Relaxed surfaces of Hf3B4Au2 (P-3m1)

Miller indices refer to the conventional cell with roughly a = 3.1 Å, c = 13.5 Å. A slab's termination, or an adsorbate's site, needn't be the most stable one. Unless it was free, the lattice is the bulk crystal's, which may come from another functional.

A (0001) slab (2 Au, 4 B and 3 Hf atoms), relaxed in r2SCAN:
9
Lattice="3.1593 0 0 -1.5796 2.736 0 0 0 26.2623" pbc="T T F"
Au 1.58 0.912 7.528
Hf 0 0 9.689
B 1.58 0.912 11.4
B 0 1.824 11.383
Hf 0 0 13.131
B 1.58 0.912 14.879
B 0 1.824 14.862
Hf 0 0 16.573
Au 0 1.824 18.734

A (0001) slab with H added as an adsorbate (8 Au, 16 B, 1 H and 12 Hf atoms), relaxed in r2SCAN with the first 20 atoms held:
37
Lattice="6.3185 0 0 -3.1593 5.472 0 0 0 26.2623" pbc="T T F"
Au 1.58 0.912 6.278
Au 4.739 0.912 6.278
Au 0 3.648 6.278
Au 3.159 3.648 6.278
Hf 0 0 8.439
Hf 3.159 0 8.439
Hf -1.58 2.736 8.439
Hf 1.58 2.736 8.439
B 0 1.824 10.133
B 3.159 1.824 10.133
B -1.58 4.56 10.133
B 1.58 4.56 10.133
B 1.58 0.912 10.15
B 4.739 0.912 10.15
B 0 3.648 10.15
B 3.159 3.648 10.15
Hf 0 0 11.881
Hf 3.159 0 11.881
Hf -1.58 2.736 11.881
Hf 1.58 2.736 11.881
B 1.58 0.912 13.622
B 4.739 0.912 13.623
B 0 1.824 13.594
B 3.159 1.826 13.606
B 0 3.649 13.623
B 3.159 3.648 13.642
B -1.581 4.559 13.606
B 1.582 4.559 13.607
Hf 0.001 0.023 15.308
Hf 3.159 0.001 15.302
Hf -1.56 2.725 15.308
Hf 1.56 2.724 15.307
Au 3.159 1.837 17.444
Au -1.588 4.556 17.446
Au 1.588 4.554 17.444
Au -0.003 1.816 17.601
H -0.011 1.792 19.259

A (0001) slab with H added as an adsorbate (8 Au, 16 B, 1 H and 12 Hf atoms), relaxed in r2SCAN with the first 20 atoms held:
37
Lattice="6.3185 0 0 -3.1593 5.472 0 0 0 26.2623" pbc="T T F"
Au 1.58 0.912 6.278
Au 4.739 0.912 6.278
Au 0 3.648 6.278
Au 3.159 3.648 6.278
Hf 0 0 8.439
Hf 3.159 0 8.439
Hf -1.58 2.736 8.439
Hf 1.58 2.736 8.439
B 0 1.824 10.133
B 3.159 1.824 10.133
B -1.58 4.56 10.133
B 1.58 4.56 10.133
B 1.58 0.912 10.15
B 4.739 0.912 10.15
B 0 3.648 10.15
B 3.159 3.648 10.15
Hf 0 0 11.881
Hf 3.159 0 11.881
Hf -1.58 2.736 11.881
Hf 1.58 2.736 11.881
B 1.58 0.912 13.626
B 4.737 0.914 13.634
B -0.001 1.824 13.602
B 3.161 1.825 13.612
B 0.002 3.649 13.624
B 3.16 3.646 13.634
B -1.58 4.559 13.602
B 1.579 4.559 13.601
Hf -1.556 2.749 15.312
Hf 1.568 2.737 15.311
Hf -0.005 5.462 15.311
Hf 3.154 5.469 15.301
Au 3.221 1.86 17.431
Au 0.038 1.687 17.522
Au 1.536 4.535 17.455
Au -1.679 4.662 17.522
H 0.706 0.408 18.754

A (0001) slab with H added as an adsorbate (8 Au, 16 B, 1 H and 12 Hf atoms), relaxed in r2SCAN with the first 20 atoms held:
37
Lattice="6.3185 0 0 -3.1593 5.472 0 0 0 26.2623" pbc="T T F"
Au 1.58 0.912 6.278
Au 4.739 0.912 6.278
Au 0 3.648 6.278
Au 3.159 3.648 6.278
Hf 0 0 8.439
Hf 3.159 0 8.439
Hf -1.58 2.736 8.439
Hf 1.58 2.736 8.439
B 0 1.824 10.133
B 3.159 1.824 10.133
B -1.58 4.56 10.133
B 1.58 4.56 10.133
B 1.58 0.912 10.15
B 4.739 0.912 10.15
B 0 3.648 10.15
B 3.159 3.648 10.15
Hf 0 0 11.881
Hf 3.159 0 11.881
Hf -1.58 2.736 11.881
Hf 1.58 2.736 11.881
B 1.586 0.916 13.638
B 4.733 0.916 13.638
B 0 1.83 13.617
B 3.159 1.824 13.624
B 0 3.648 13.572
B 3.159 3.641 13.638
B -1.574 4.557 13.617
B 1.574 4.557 13.617
Hf 0 0 15.323
Hf -1.553 2.751 15.325
Hf 1.553 2.751 15.325
Hf 0 5.442 15.325
H 0 3.648 16.169
Au 3.159 1.824 17.434
Au 0 1.675 17.565
Au -1.709 4.635 17.565
Au 1.709 4.635 17.565
